Relaxed structures: Pm-3m BaSnO3(100) on C2/m AlNbO4(001)

4 cells of BaSnO3(100) on 3 of AlNbO4(001), with [001] along [1-30]; the film is strained by +3.8% and −3.4% in the plane and +0.2% along its normal. The learned potential PET-MAD placed the film on the substrate, for up to three pairs of terminations. DFT then relaxed up to 6 Å on each side of the interface, with the rest of the substrate held and the rest of the film rigid, and the same atoms of each slab alone.

The interface (18 Al, 20 Ba, 18 Nb, 132 O and 20 Sn atoms), relaxed in r2SCAN+rVV10:
208
Lattice="-5.6323 -6.0536 0 5.6323 -6.0536 0 0 0 51.2" pbc="T T F"
O -1.879 -10.065 6.811
O 1.876 -10.065 6.811
O -0.001 -4.011 6.811
O -3.755 -7.833 6.945
O 0 -7.834 6.945
O 3.755 -7.834 6.945
O -1.877 -6.278 7.068
O 1.878 -6.278 7.068
O 0 -0.225 7.068
Al -1.877 -8.267 7.192
Al 1.878 -8.267 7.192
Al 0.001 -2.213 7.192
Nb -3.755 -5.75 7.459
Nb -0.001 -5.75 7.459
Nb 3.754 -5.75 7.459
O -1.879 -8.369 8.982
O 1.876 -8.369 8.982
O -0.001 -2.315 8.982
O -3.756 -5.618 9.247
O -0.001 -5.618 9.247
O 3.754 -5.618 9.247
Nb -1.88 -8.224 10.765
Nb 1.875 -8.224 10.765
Nb -0.003 -2.171 10.765
O -3.756 -7.699 10.963
O -0.002 -7.699 10.963
O 3.753 -7.699 10.963
Al -3.755 -5.762 11.098
Al 0 -5.762 11.098
Al 3.755 -5.762 11.098
O -1.877 -6.107 11.321
O 1.878 -6.106 11.321
O 0.001 -0.053 11.321
O -1.879 -9.992 11.352
O 1.876 -9.992 11.352
O -0.001 -3.939 11.352
O -1.877 -8.058 13.047
O 1.877 -8.058 13.047
O 0 -2.005 13.047
O -3.755 -5.881 13.078
O 0 -5.881 13.078
O 3.755 -5.881 13.078
Al -1.877 -6.231 13.289
Al 1.877 -6.231 13.289
Al 0 -0.178 13.289
O 0 -10.35 13.457
O -1.877 -4.296 13.457
O 1.877 -4.296 13.457
Nb -1.877 -9.824 13.664
Nb 1.877 -9.824 13.664
Nb 0 -3.77 13.664
O -1.877 -6.386 15.115
O 1.877 -6.386 15.115
O 0 -0.332 15.115
O -1.877 -9.683 15.451
O 1.877 -9.683 15.451
O 0 -3.629 15.451
Nb -1.877 -6.245 16.903
Nb 1.877 -6.245 16.903
Nb 0 -0.191 16.903
O -3.755 -5.719 17.109
O 0 -5.719 17.109
O 3.755 -5.719 17.109
Al -1.877 -9.837 17.277
Al 1.877 -9.837 17.277
Al 0 -3.784 17.277
O 0 -10.188 17.488
O -1.877 -8.01 17.519
O 1.877 -8.01 17.519
O -1.877 -4.134 17.488
O 1.877 -4.134 17.488
O 0 -1.957 17.519
O 1.883 -9.935 19.212
O -1.881 -6.069 19.195
O 1.848 -6.088 19.166
O 0.02 -0.037 19.249
O -1.873 -9.966 19.254
O -0.007 -3.886 19.253
Al -1.883 -4.233 19.411
Al 0.012 -10.316 19.485
Al 1.883 -4.259 19.451
O -0.009 -8.39 19.592
O -1.892 -2.242 19.613
O 1.878 -2.342 19.686
Nb -1.875 -7.836 19.822
Nb 1.857 -7.84 19.793
Nb 0 -1.793 19.896
O -1.946 -4.254 21.203
O 0.167 -10.494 21.32
O 1.948 -4.598 21.251
O -1.826 -7.61 21.591
O 1.658 -7.628 21.591
O -0.005 -1.7 21.693
Nb 2.002 -4.524 23.027
Nb -1.853 -4.119 22.977
Nb 0.093 -10.675 23.125
O 3.896 -4.94 23.197
O 0.129 -3.972 23.208
Al 1.191 -7.923 23.28
O 2.145 -2.594 23.306
O 1.851 -9.575 23.392
Al -2.053 -7.578 23.442
O -1.86 -5.837 23.517
O -0.496 -8.576 23.645
O -4.638 -6.241 23.599
Al 0.359 -2.007 23.556
O 1.487 -6.293 23.882
O -1.475 -2.367 23.903
O 0.081 -10.669 25.434
O -2.414 -7.474 25.366
O 0.417 -1.738 25.507
O 2.827 -4.346 25.639
Sn -3.996 -6.052 25.7
Sn -1.178 -9.087 25.842
Sn 1.55 -6.031 25.945
O -2.723 -4.471 25.933
Sn -1.292 -2.959 25.904
O 0.072 -4.569 26.052
O 0.258 -7.648 26.151
O 3.034 -7.445 26.214
O -4.098 -6.166 27.757
Ba -1.238 -6.007 27.845
Ba 1.561 -3.055 27.825
O -1.296 -9.205 27.864
Ba 1.607 -9.055 27.92
Ba 4.392 -6.029 27.918
O -1.173 -2.942 27.935
O 1.616 -5.867 27.97
O 0.206 -10.569 29.928
Sn -1.239 -9.071 29.947
O -2.658 -7.571 29.92
O 0.153 -7.545 29.918
Sn -4.045 -6.053 29.928
O -2.627 -4.56 29.911
O 2.968 -7.568 29.963
Sn 1.576 -6.024 29.977
O 0.18 -4.498 30
O 3.02 -4.539 30.019
Sn -1.228 -3.004 29.968
O 0.154 -1.456 29.974
O -1.234 -9.064 32.011
Ba 1.582 -9.064 32.011
O -4.05 -6.037 32.011
Ba -1.234 -6.037 32.011
O 1.582 -6.037 32.011
Ba 4.399 -6.037 32.011
O -1.234 -3.01 32.011
Ba 1.582 -3.01 32.011
O 0.174 -10.577 34.076
Sn -1.234 -9.064 34.076
O -2.642 -7.55 34.076
O 0.174 -7.55 34.076
O 2.99 -7.55 34.076
Sn -4.05 -6.037 34.076
Sn 1.582 -6.037 34.076
O -2.642 -4.524 34.076
O 0.174 -4.524 34.076
O 2.99 -4.524 34.076
Sn -1.234 -3.01 34.076
O 0.174 -1.497 34.076
O -1.234 -9.064 36.141
Ba 1.582 -9.064 36.141
O -4.05 -6.037 36.141
Ba -1.234 -6.037 36.141
O 1.582 -6.037 36.141
Ba 4.399 -6.037 36.141
O -1.234 -3.01 36.141
Ba 1.582 -3.01 36.141
O 0.174 -10.577 38.206
Sn -1.234 -9.064 38.206
O -2.642 -7.55 38.206
O 0.174 -7.55 38.206
O 2.99 -7.55 38.206
Sn -4.05 -6.037 38.206
Sn 1.582 -6.037 38.206
O -2.642 -4.524 38.206
O 0.174 -4.524 38.206
O 2.99 -4.524 38.206
Sn -1.234 -3.01 38.206
O 0.174 -1.497 38.206
Ba 1.582 -9.066 40.239
Ba -1.235 -6.039 40.239
Ba 4.398 -6.039 40.239
Ba 1.582 -3.012 40.239
O -1.234 -9.064 40.269
O -4.05 -6.037 40.269
O 1.582 -6.037 40.269
O -1.234 -3.01 40.269
O 0.173 -10.581 42.316
Sn -1.232 -9.065 42.338
O -2.643 -7.554 42.316
O 0.175 -7.552 42.317
O 2.989 -7.554 42.316
Sn -4.048 -6.038 42.338
Sn 1.584 -6.038 42.338
O -2.641 -4.525 42.317
O 0.173 -4.527 42.316
O 2.991 -4.525 42.317
Sn -1.232 -3.012 42.338
O 0.175 -1.498 42.317
Ba 1.584 -9.063 44.253
Ba -1.233 -6.036 44.253
Ba 4.4 -6.036 44.253
Ba 1.584 -3.01 44.253
O -1.234 -9.069 44.378
O -4.05 -6.042 44.378
O 1.582 -6.042 44.378
O -1.234 -3.015 44.378

The strained slab of Pm-3m BaSnO3(100) alone (20 Ba, 60 O and 20 Sn atoms), relaxed in r2SCAN+rVV10:
100
Lattice="-5.6323 -6.0536 0 5.6323 -6.0536 0 0 0 32" pbc="T T F"
O 0.171 -10.571 6.75
Sn -1.237 -9.058 6.76
O -2.645 -7.545 6.75
O 0.172 -7.545 6.75
O 2.987 -7.545 6.75
Sn -4.053 -6.031 6.76
Sn 1.58 -6.031 6.76
O -2.644 -4.518 6.75
O 0.171 -4.518 6.75
O 2.988 -4.518 6.75
Sn -1.237 -3.004 6.76
O 0.172 -1.491 6.75
Ba 1.58 -9.057 8.737
Ba -1.237 -6.03 8.737
Ba 4.396 -6.03 8.737
Ba 1.58 -3.003 8.737
O -1.237 -9.058 8.779
O -4.053 -6.031 8.779
O 1.58 -6.031 8.779
O -1.237 -3.005 8.779
O 0.171 -10.57 10.835
Sn -1.237 -9.057 10.843
O -2.645 -7.544 10.835
O 0.171 -7.544 10.835
O 2.987 -7.544 10.835
Sn -4.053 -6.03 10.843
Sn 1.579 -6.03 10.843
O -2.645 -4.517 10.835
O 0.171 -4.517 10.835
O 2.988 -4.517 10.835
Sn -1.237 -3.003 10.843
O 0.171 -1.49 10.835
O -1.237 -9.056 12.896
Ba 1.579 -9.056 12.896
O -4.053 -6.029 12.896
Ba -1.237 -6.029 12.896
O 1.579 -6.029 12.896
Ba 4.395 -6.029 12.896
O -1.237 -3.003 12.896
Ba 1.579 -3.003 12.896
O 0.171 -10.569 14.961
Sn -1.237 -9.056 14.961
O -2.645 -7.543 14.961
O 0.171 -7.543 14.961
O 2.987 -7.543 14.961
Sn -4.053 -6.029 14.961
Sn 1.579 -6.029 14.961
O -2.645 -4.516 14.961
O 0.171 -4.516 14.961
O 2.987 -4.516 14.961
Sn -1.237 -3.003 14.961
O 0.171 -1.489 14.961
O -1.237 -9.056 17.026
Ba 1.579 -9.056 17.026
O -4.053 -6.029 17.026
Ba -1.237 -6.029 17.026
O 1.579 -6.029 17.026
Ba 4.395 -6.029 17.026
O -1.237 -3.003 17.026
Ba 1.579 -3.003 17.026
O 0.171 -10.569 19.091
Sn -1.237 -9.056 19.091
O -2.645 -7.543 19.091
O 0.171 -7.543 19.091
O 2.987 -7.543 19.091
Sn -4.053 -6.029 19.091
Sn 1.579 -6.029 19.091
O -2.645 -4.516 19.091
O 0.171 -4.516 19.091
O 2.987 -4.516 19.091
Sn -1.237 -3.003 19.091
O 0.171 -1.489 19.091
Ba 1.578 -9.058 21.124
Ba -1.238 -6.031 21.124
Ba 4.394 -6.031 21.124
Ba 1.578 -3.005 21.124
O -1.238 -9.056 21.154
O -4.054 -6.03 21.154
O 1.579 -6.03 21.154
O -1.238 -3.003 21.154
O 0.17 -10.574 23.201
Sn -1.235 -9.058 23.224
O -2.646 -7.547 23.201
O 0.172 -7.544 23.202
O 2.986 -7.547 23.201
Sn -4.051 -6.031 23.224
Sn 1.581 -6.031 23.224
O -2.645 -4.517 23.202
O 0.17 -4.52 23.201
O 2.988 -4.517 23.202
Sn -1.235 -3.004 23.224
O 0.172 -1.491 23.202
Ba 1.58 -9.056 25.138
Ba -1.236 -6.029 25.138
Ba 4.396 -6.029 25.138
Ba 1.58 -3.002 25.138
O -1.237 -9.062 25.263
O -4.053 -6.035 25.263
O 1.579 -6.035 25.263
O -1.237 -3.008 25.263

The interface (18 Al, 20 Ba, 18 Nb, 132 O and 20 Sn atoms), relaxed in r2SCAN+rVV10:
208
Lattice="-5.6323 -6.0536 0 5.6323 -6.0536 0 0 0 51.2" pbc="T T F"
O -1.879 -10.065 6.636
O 1.876 -10.065 6.636
O -0.001 -4.011 6.636
O -3.755 -7.833 6.769
O 0 -7.834 6.769
O 3.755 -7.834 6.769
O -1.877 -6.278 6.892
O 1.878 -6.278 6.892
O 0 -0.225 6.892
Al -1.877 -8.267 7.016
Al 1.878 -8.267 7.016
Al 0.001 -2.213 7.016
Nb -3.755 -5.75 7.283
Nb -0.001 -5.75 7.283
Nb 3.754 -5.75 7.283
O -1.879 -8.369 8.806
O 1.876 -8.369 8.806
O -0.001 -2.315 8.806
O -3.756 -5.618 9.072
O -0.001 -5.618 9.072
O 3.754 -5.618 9.072
Nb -1.88 -8.224 10.589
Nb 1.875 -8.224 10.589
Nb -0.003 -2.171 10.589
O -3.756 -7.699 10.787
O -0.002 -7.699 10.787
O 3.753 -7.699 10.787
Al -3.755 -5.762 10.922
Al 0 -5.762 10.922
Al 3.755 -5.762 10.922
O -1.877 -6.107 11.145
O 1.878 -6.106 11.145
O 0.001 -0.053 11.145
O -1.879 -9.992 11.177
O 1.876 -9.992 11.177
O -0.001 -3.939 11.177
O -1.877 -8.058 12.872
O 1.877 -8.058 12.872
O -3.755 -5.881 12.903
O 0 -5.881 12.903
O 3.755 -5.881 12.903
O 0 -2.005 12.872
Al -1.877 -6.231 13.113
Al 1.877 -6.231 13.113
Al 0 -0.178 13.113
O 0 -10.35 13.281
O -1.877 -4.296 13.281
O 1.877 -4.296 13.281
Nb -1.877 -9.824 13.488
Nb 1.877 -9.824 13.488
Nb 0 -3.77 13.488
O -1.877 -6.386 14.94
O 1.877 -6.386 14.94
O 0 -0.332 14.94
O -1.877 -9.683 15.275
O 1.877 -9.683 15.275
O 0 -3.629 15.275
Nb -1.877 -6.245 16.727
Nb 1.877 -6.245 16.727
Nb 0 -0.191 16.727
O -3.755 -5.719 16.934
O 0 -5.719 16.934
O 3.755 -5.719 16.934
Al -1.877 -9.837 17.102
Al 1.877 -9.837 17.102
Al 0 -3.784 17.102
O 0 -10.188 17.312
O -1.877 -8.01 17.343
O 1.877 -8.01 17.343
O -1.877 -4.134 17.312
O 1.877 -4.134 17.312
O 0 -1.957 17.343
O 1.874 -6.077 19.029
O -0.003 -0.031 19.001
O -1.883 -9.982 19.068
O 1.9 -9.951 19.093
O -1.873 -6.044 19.081
O -0.024 -3.899 19.089
Al 0.009 -10.334 19.252
Al 1.852 -4.246 19.258
O -0.004 -8.41 19.396
Al -1.869 -4.227 19.41
O 1.905 -2.33 19.382
Nb -1.88 -7.853 19.552
Nb 1.859 -7.841 19.646
O -1.9 -2.307 19.585
Nb 0.021 -1.779 19.711
O 0.09 -10.594 21.058
O 1.674 -4.368 21.096
O -1.827 -7.72 21.344
O 1.673 -7.606 21.43
O -1.85 -4.262 21.41
O 0.233 -1.611 21.428
Nb -0.05 -10.663 22.825
Nb 1.834 -4.179 22.852
O 3.701 -4.176 22.988
Al -1.657 -7.694 23.052
Al 1.515 -7.622 23.204
Nb -1.948 -4.189 23.222
O -0.058 -8.525 23.421
O -3.865 -4.595 23.406
O -3.304 -8.225 23.609
O -1.498 -6.032 23.642
O 1.556 -5.872 23.611
O 0.066 -3.385 23.641
O 2.987 -8.454 23.704
O 5.372 -6.275 23.709
Al 0.666 -1.68 24.107
O 0.766 -1.558 25.869
O -2.004 -4.325 25.97
Ba 0.825 -10.303 26.138
O 0.813 -7.448 26.107
Ba 3.551 -7.28 26.06
O 3.601 -4.344 26.081
Ba -1.967 -7.443 26.19
Ba 0.763 -4.557 26.168
O -3.432 -5.942 27.956
O 5.06 -5.913 28.026
Sn -2.022 -4.375 28.027
Sn 0.781 -1.383 28.049
O 2.187 -8.968 28.141
Sn 0.808 -7.425 28.123
O -0.618 -5.891 28.107
Sn 3.613 -4.383 28.081
O -0.624 -2.853 28.094
O 2.181 -2.856 28.117
O -0.62 -8.915 28.167
O 2.215 -5.912 28.155
O -2.033 -4.424 30.126
O 3.62 -4.41 30.142
O 0.796 -1.328 30.14
Ba 0.799 -10.459 30.158
Ba -2.031 -7.406 30.161
O 0.794 -7.404 30.163
Ba 3.62 -7.419 30.154
Ba 0.788 -4.388 30.16
O -0.614 -8.931 32.201
O 2.202 -8.931 32.201
Sn 0.794 -7.418 32.201
O -3.43 -5.905 32.201
O -0.614 -5.905 32.201
O 2.202 -5.905 32.201
O 5.018 -5.905 32.201
Sn -2.022 -4.391 32.201
Sn 3.61 -4.391 32.201
O -0.614 -2.878 32.201
O 2.202 -2.878 32.201
Sn 0.794 -1.365 32.201
Ba 0.794 -10.445 34.266
Ba -2.022 -7.418 34.266
O 0.794 -7.418 34.266
Ba 3.61 -7.418 34.266
O -2.022 -4.391 34.266
Ba 0.794 -4.391 34.266
O 3.61 -4.391 34.266
O 0.794 -1.365 34.266
O -0.614 -8.931 36.331
O 2.202 -8.931 36.331
Sn 0.794 -7.418 36.331
O -3.43 -5.905 36.331
O -0.614 -5.905 36.331
O 2.202 -5.905 36.331
O 5.018 -5.905 36.331
Sn -2.022 -4.391 36.331
Sn 3.61 -4.391 36.331
O -0.614 -2.878 36.331
O 2.202 -2.878 36.331
Sn 0.794 -1.365 36.331
Ba 0.794 -10.445 38.396
Ba -2.022 -7.418 38.396
O 0.794 -7.418 38.396
Ba 3.61 -7.418 38.396
O -2.022 -4.391 38.396
Ba 0.794 -4.391 38.396
O 3.61 -4.391 38.396
O 0.794 -1.365 38.396
O -0.611 -8.934 40.455
O 2.203 -8.933 40.455
Sn 0.795 -7.421 40.451
O -3.427 -5.907 40.455
O -0.613 -5.907 40.455
O 2.205 -5.907 40.455
O 5.019 -5.907 40.455
Sn -2.021 -4.394 40.451
Sn 3.611 -4.394 40.451
O -0.611 -2.881 40.455
O 2.203 -2.88 40.455
Sn 0.795 -1.367 40.451
O 0.795 -7.421 42.514
O -2.021 -4.395 42.514
O 3.611 -4.395 42.514
O 0.795 -1.368 42.514
Ba 0.794 -10.449 42.565
Ba -2.022 -7.422 42.565
Ba 3.61 -7.422 42.565
Ba 0.794 -4.395 42.565
Sn 0.794 -7.422 44.545
Sn -2.022 -4.395 44.545
Sn 3.61 -4.395 44.545
Sn 0.794 -1.369 44.545
O -0.613 -8.938 44.561
O 2.201 -8.935 44.56
O -3.429 -5.911 44.561
O -0.615 -5.908 44.56
O 2.204 -5.911 44.561
O 5.017 -5.908 44.56
O -0.613 -2.885 44.561
O 2.201 -2.881 44.56

The strained slab of Pm-3m BaSnO3(100) alone (20 Ba, 60 O and 20 Sn atoms), relaxed in r2SCAN+rVV10:
100
Lattice="-5.6323 -6.0536 0 5.6323 -6.0536 0 0 0 32" pbc="T T F"
O 0.792 -7.415 6.736
O -2.024 -4.388 6.736
O 3.608 -4.388 6.736
O 0.792 -1.362 6.736
Ba 0.792 -10.439 6.866
Ba -2.024 -7.412 6.866
Ba 3.608 -7.412 6.866
Ba 0.792 -4.386 6.866
O -0.616 -8.927 8.799
O 2.2 -8.928 8.799
Sn 0.792 -7.414 8.771
O -3.432 -5.901 8.799
O -0.617 -5.901 8.799
O 2.2 -5.901 8.799
O 5.016 -5.901 8.799
Sn -2.024 -4.387 8.771
Sn 3.608 -4.387 8.771
O -0.616 -2.874 8.799
O 2.2 -2.874 8.799
Sn 0.792 -1.36 8.771
O 0.792 -7.414 10.848
O -2.024 -4.387 10.848
O 3.608 -4.387 10.848
O 0.792 -1.36 10.848
Ba 0.792 -10.44 10.868
Ba -2.024 -7.413 10.868
Ba 3.608 -7.413 10.868
Ba 0.792 -4.386 10.868
O -0.616 -8.926 12.905
O 2.2 -8.926 12.905
Sn 0.792 -7.413 12.905
O -3.433 -5.899 12.905
O -0.616 -5.899 12.905
O 2.2 -5.9 12.905
O 5.016 -5.899 12.905
Sn -2.024 -4.386 12.905
Sn 3.608 -4.386 12.905
O -0.616 -2.873 12.905
O 2.2 -2.873 12.905
Sn 0.792 -1.359 12.905
Ba 0.792 -10.44 14.971
Ba -2.024 -7.413 14.971
O 0.792 -7.413 14.971
Ba 3.608 -7.413 14.971
O -2.024 -4.386 14.971
Ba 0.792 -4.386 14.971
O 3.608 -4.386 14.971
O 0.792 -1.359 14.971
O -0.616 -8.926 17.036
O 2.2 -8.926 17.036
Sn 0.792 -7.413 17.036
O -3.433 -5.899 17.036
O -0.616 -5.899 17.036
O 2.2 -5.9 17.036
O 5.016 -5.899 17.036
Sn -2.024 -4.386 17.036
Sn 3.608 -4.386 17.036
O -0.616 -2.873 17.036
O 2.2 -2.873 17.036
Sn 0.792 -1.359 17.036
Ba 0.792 -10.44 19.101
Ba -2.024 -7.413 19.101
O 0.792 -7.413 19.101
Ba 3.608 -7.413 19.101
O -2.024 -4.386 19.101
Ba 0.792 -4.386 19.101
O 3.608 -4.386 19.101
O 0.792 -1.359 19.101
O -0.613 -8.929 21.159
O 2.2 -8.928 21.16
Sn 0.793 -7.416 21.156
O -3.43 -5.902 21.159
O -0.616 -5.901 21.16
O 2.203 -5.902 21.159
O 5.017 -5.901 21.16
Sn -2.023 -4.389 21.156
Sn 3.609 -4.389 21.156
O -0.613 -2.875 21.159
O 2.2 -2.874 21.16
Sn 0.793 -1.362 21.156
O 0.793 -7.416 23.219
O -2.024 -4.389 23.219
O 3.609 -4.389 23.219
O 0.792 -1.363 23.219
Ba 0.791 -10.443 23.269
Ba -2.025 -7.417 23.269
Ba 3.608 -7.417 23.269
Ba 0.791 -4.39 23.269
Sn 0.791 -7.417 25.249
Sn -2.025 -4.39 25.249
Sn 3.608 -4.39 25.249
Sn 0.791 -1.363 25.249
O -0.615 -8.933 25.266
O 2.199 -8.93 25.264
O -3.431 -5.906 25.266
O -0.617 -5.903 25.264
O 2.201 -5.906 25.266
O 5.015 -5.903 25.264
O -0.615 -2.879 25.266
O 2.199 -2.876 25.264
